Relaxed structures from a DFT study of atomic Ru adsorbed on Ru(0001) precovered with 9.8 NH per nm²

They can include metastable forms and reference structures, such as a clean host or a free molecule. Learned potentials proposed many of the starting structures, and made any amorphous part.

A slab (H10N10Ru65), relaxed in rev-vdW-DF2 with the first 32 atoms held:
85
Lattice="10.8425 0 0 -5.4212 9.3898 0 0 0 22.5" pbc="T T F"
Ru 0 1.565 6
Ru 2.711 1.565 6
Ru 5.421 1.565 6
Ru 8.132 1.565 6
Ru -1.355 3.912 6
Ru 1.355 3.912 6
Ru 4.066 3.912 6
Ru 6.777 3.912 6
Ru -2.711 6.26 6
Ru 0 6.26 6
Ru 2.711 6.26 6
Ru 5.421 6.26 6
Ru -4.066 8.607 6
Ru -1.355 8.607 6
Ru 1.355 8.607 6
Ru 4.066 8.607 6
Ru 1.355 0.783 8.138
Ru 4.066 0.783 8.138
Ru 6.777 0.783 8.138
Ru 9.487 0.783 8.138
Ru 0 3.13 8.138
Ru 2.711 3.13 8.138
Ru 5.421 3.13 8.138
Ru 8.132 3.13 8.138
Ru -1.355 5.477 8.138
Ru 1.355 5.477 8.138
Ru 4.066 5.477 8.138
Ru 6.777 5.477 8.138
Ru -2.711 7.825 8.138
Ru 0 7.825 8.138
Ru 2.711 7.825 8.138
Ru 5.421 7.825 8.138
Ru -0.01 1.568 10.234
Ru 5.432 1.577 10.226
Ru 6.743 3.916 10.235
Ru -2.712 6.244 10.238
Ru -0.024 6.274 10.233
Ru 1.332 8.636 10.246
Ru 4.087 8.62 10.248
Ru 2.71 1.549 10.252
Ru 8.131 1.562 10.326
Ru -1.324 3.928 10.255
Ru 1.333 3.905 10.271
Ru 4.085 3.899 10.261
Ru 2.721 6.228 10.271
Ru 5.44 6.26 10.266
Ru -4.086 8.614 10.282
Ru -1.354 8.613 10.265
Ru 2.721 3.219 12.335
Ru 0.055 7.788 12.334
Ru 2.674 7.83 12.256
Ru 4.027 0.745 12.433
Ru 1.431 0.772 12.444
Ru 0.015 3.106 12.437
Ru 5.415 3.127 12.442
Ru 8.153 3.168 12.423
Ru 6.773 5.476 12.395
Ru -2.732 7.906 12.432
Ru 6.825 0.712 12.505
Ru 1.416 5.444 12.479
Ru 5.388 7.756 12.47
Ru 9.462 0.762 12.556
Ru -1.294 5.506 12.566
Ru 4.054 5.458 12.554
N 5.384 1.519 13.645
N 0.098 1.543 13.674
N -1.308 3.862 13.705
N 6.744 3.919 13.659
N -2.772 6.357 13.656
N 0.146 6.37 13.717
N 2.725 0.01 13.772
N 2.704 4.604 13.781
N 8.113 0.627 14.122
N 4.777 6.635 14.104
Ru 3.737 8.314 14.328
H 0.094 1.54 14.701
H 5.398 1.516 14.672
H -1.298 3.843 14.735
H 6.798 3.934 14.687
H 5.457 6.195 14.739
H 0.159 6.345 14.745
H -2.784 6.373 14.684
H 2.719 0.004 14.798
H 8.046 1.416 14.782
H 2.711 4.663 14.806

A slab (H10N10Ru65), relaxed in rev-vdW-DF2 with the first 32 atoms held:
85
Lattice="10.8425 0 0 -5.4212 9.3898 0 0 0 22.5" pbc="T T F"
Ru 0 1.565 6
Ru 2.711 1.565 6
Ru 5.421 1.565 6
Ru 8.132 1.565 6
Ru -1.355 3.912 6
Ru 1.355 3.912 6
Ru 4.066 3.912 6
Ru 6.777 3.912 6
Ru -2.711 6.26 6
Ru 0 6.26 6
Ru 2.711 6.26 6
Ru 5.421 6.26 6
Ru -4.066 8.607 6
Ru -1.355 8.607 6
Ru 1.355 8.607 6
Ru 4.066 8.607 6
Ru 1.355 0.783 8.138
Ru 4.066 0.783 8.138
Ru 6.777 0.783 8.138
Ru 9.487 0.783 8.138
Ru 0 3.13 8.138
Ru 2.711 3.13 8.138
Ru 5.421 3.13 8.138
Ru 8.132 3.13 8.138
Ru -1.355 5.477 8.138
Ru 1.355 5.477 8.138
Ru 4.066 5.477 8.138
Ru 6.777 5.477 8.138
Ru -2.711 7.825 8.138
Ru 0 7.825 8.138
Ru 2.711 7.825 8.138
Ru 5.421 7.825 8.138
Ru 2.705 1.537 10.224
Ru 0.015 1.557 10.247
Ru 5.412 1.565 10.244
Ru 6.754 3.915 10.235
Ru -2.705 6.263 10.241
Ru -0.013 6.272 10.232
Ru 1.336 8.629 10.236
Ru 4.075 8.613 10.239
Ru 8.127 1.571 10.322
Ru -1.338 3.93 10.254
Ru 1.341 3.91 10.292
Ru 4.075 3.904 10.288
Ru 2.718 6.23 10.272
Ru 5.435 6.26 10.264
Ru -4.086 8.628 10.278
Ru -1.359 8.626 10.264
Ru -2.734 7.847 12.34
Ru 0.029 7.821 12.326
Ru 2.675 7.83 12.262
Ru 4.08 0.744 12.441
Ru 1.387 0.761 12.447
Ru -0.02 3.129 12.439
Ru 5.447 3.14 12.441
Ru 8.155 3.18 12.438
Ru 6.786 5.49 12.407
Ru 5.426 7.784 12.437
Ru 6.841 0.709 12.497
Ru 9.45 0.76 12.527
Ru 2.724 3.197 12.453
Ru 1.42 5.459 12.477
Ru 4.043 5.471 12.546
Ru -1.306 5.53 12.583
N 5.444 1.515 13.646
N 0.036 1.535 13.659
N 2.741 1.559 13.654
N -1.316 3.889 13.728
N 6.751 3.942 13.673
N -2.776 6.409 13.685
N 0.141 6.396 13.707
N 2.699 4.667 13.798
N 8.123 0.604 14.114
N 4.826 6.643 14.08
Ru 3.77 8.303 14.314
H 0.027 1.539 14.687
H 5.456 1.531 14.673
H 2.749 1.564 14.681
H 6.813 3.961 14.7
H 5.516 6.211 14.708
H -2.788 6.394 14.714
H 0.154 6.385 14.735
H 8.062 1.399 14.768
H -1.312 3.869 14.757
H 2.71 4.704 14.825

A slab (H10N10Ru65), relaxed in rev-vdW-DF2 with the first 32 atoms held:
85
Lattice="10.8425 0 0 -5.4212 9.3898 0 0 0 22.5" pbc="T T F"
Ru 0 1.565 6
Ru 2.711 1.565 6
Ru 5.421 1.565 6
Ru 8.132 1.565 6
Ru -1.355 3.912 6
Ru 1.355 3.912 6
Ru 4.066 3.912 6
Ru 6.777 3.912 6
Ru -2.711 6.26 6
Ru 0 6.26 6
Ru 2.711 6.26 6
Ru 5.421 6.26 6
Ru -4.066 8.607 6
Ru -1.355 8.607 6
Ru 1.355 8.607 6
Ru 4.066 8.607 6
Ru 1.355 0.783 8.138
Ru 4.066 0.783 8.138
Ru 6.777 0.783 8.138
Ru 9.487 0.783 8.138
Ru 0 3.13 8.138
Ru 2.711 3.13 8.138
Ru 5.421 3.13 8.138
Ru 8.132 3.13 8.138
Ru -1.355 5.477 8.138
Ru 1.355 5.477 8.138
Ru 4.066 5.477 8.138
Ru 6.777 5.477 8.138
Ru -2.711 7.825 8.138
Ru 0 7.825 8.138
Ru 2.711 7.825 8.138
Ru 5.421 7.825 8.138
Ru 2.709 1.541 10.242
Ru 0.003 1.56 10.244
Ru -1.343 3.932 10.242
Ru 6.754 3.917 10.234
Ru -2.714 6.271 10.242
Ru -0.018 6.273 10.236
Ru 4.081 8.624 10.247
Ru 8.134 1.542 10.286
Ru 5.401 1.565 10.258
Ru 1.358 3.915 10.269
Ru 4.078 3.916 10.273
Ru 2.717 6.235 10.265
Ru 5.438 6.262 10.265
Ru -4.081 8.632 10.319
Ru -1.357 8.616 10.27
Ru 1.318 8.623 10.267
Ru -0.063 3.129 12.345
Ru 8.149 3.174 12.306
Ru 2.678 7.827 12.275
Ru 2.727 3.217 12.434
Ru 1.407 5.433 12.449
Ru 6.788 5.452 12.401
Ru 5.432 7.78 12.448
Ru 6.852 0.728 12.501
Ru 1.327 0.803 12.474
Ru 4.069 0.795 12.511
Ru 9.447 0.813 12.549
Ru 5.458 3.161 12.46
Ru -1.284 5.429 12.467
Ru -2.747 7.839 12.454
Ru 0.053 7.8 12.461
Ru 4.066 5.487 12.558
N -2.726 6.246 13.635
N 2.683 1.641 13.66
N 5.48 1.584 13.657
N -0.023 1.664 13.696
N 6.853 3.901 13.669
N 0.101 6.211 13.699
N -1.341 8.581 13.664
N 2.704 4.685 13.781
N 8.125 0.646 14.116
N 4.832 6.671 14.094
Ru 3.765 8.335 14.311
H -0.03 1.635 14.724
H 5.495 1.572 14.685
H 2.691 1.654 14.688
H 6.856 3.956 14.696
H -2.708 6.226 14.663
H 0.119 6.213 14.726
H 5.512 6.246 14.736
H -1.338 8.573 14.692
H 8.069 1.447 14.763
H 2.68 4.706 14.808

A slab (H10N10Ru65), relaxed in rev-vdW-DF2 with the first 32 atoms held:
85
Lattice="10.8425 0 0 -5.4212 9.3898 0 0 0 22.5" pbc="T T F"
Ru 0 1.565 6
Ru 2.711 1.565 6
Ru 5.421 1.565 6
Ru 8.132 1.565 6
Ru -1.355 3.912 6
Ru 1.355 3.912 6
Ru 4.066 3.912 6
Ru 6.777 3.912 6
Ru -2.711 6.26 6
Ru 0 6.26 6
Ru 2.711 6.26 6
Ru 5.421 6.26 6
Ru -4.066 8.607 6
Ru -1.355 8.607 6
Ru 1.355 8.607 6
Ru 4.066 8.607 6
Ru 1.355 0.783 8.138
Ru 4.066 0.783 8.138
Ru 6.777 0.783 8.138
Ru 9.487 0.783 8.138
Ru 0 3.13 8.138
Ru 2.711 3.13 8.138
Ru 5.421 3.13 8.138
Ru 8.132 3.13 8.138
Ru -1.355 5.477 8.138
Ru 1.355 5.477 8.138
Ru 4.066 5.477 8.138
Ru 6.777 5.477 8.138
Ru -2.711 7.825 8.138
Ru 0 7.825 8.138
Ru 2.711 7.825 8.138
Ru 5.421 7.825 8.138
Ru 0 1.576 10.223
Ru 5.424 1.586 10.234
Ru 6.765 3.833 10.206
Ru -2.648 6.275 10.201
Ru -0.025 6.266 10.239
Ru 5.377 6.293 10.182
Ru 2.712 1.549 10.262
Ru 8.136 1.585 10.329
Ru -1.325 3.92 10.273
Ru 1.337 3.903 10.284
Ru 4.089 3.896 10.283
Ru 2.725 6.232 10.277
Ru -4.065 8.624 10.285
Ru -1.363 8.597 10.288
Ru 1.34 8.617 10.262
Ru 4.092 8.611 10.271
Ru 6.777 5.479 12.041
Ru 0.04 7.76 12.342
Ru 2.707 7.91 12.32
Ru 4.001 0.738 12.434
Ru 1.403 0.763 12.44
Ru 2.725 3.214 12.354
Ru 5.38 7.713 12.369
Ru 6.822 0.709 12.464
Ru 9.435 0.719 12.477
Ru 0.006 3.088 12.454
Ru 5.474 3.128 12.549
Ru 8.088 3.196 12.543
Ru 1.434 5.445 12.485
Ru 4.046 5.483 12.587
Ru -2.725 7.845 12.581
Ru -1.359 5.54 12.662
N 5.385 1.448 13.643
N 0.02 1.48 13.661
N -1.295 3.854 13.726
N 0.177 6.351 13.729
N 2.697 0.039 13.785
N 2.701 4.596 13.797
N 2.709 9.305 13.793
N 6.761 3.677 14.117
N -2.526 6.463 14.141
N 4.9 6.651 14.072
Ru 6.546 5.632 14.331
H 5.366 1.432 14.671
H 0.023 1.484 14.688
H 2.69 0.054 14.812
H -1.322 3.815 14.755
H 2.695 4.618 14.823
H 0.209 6.304 14.757
H 2.694 9.319 14.819
H 6.774 3.039 14.929
H 4.323 6.997 14.853
H -1.994 6.792 14.962
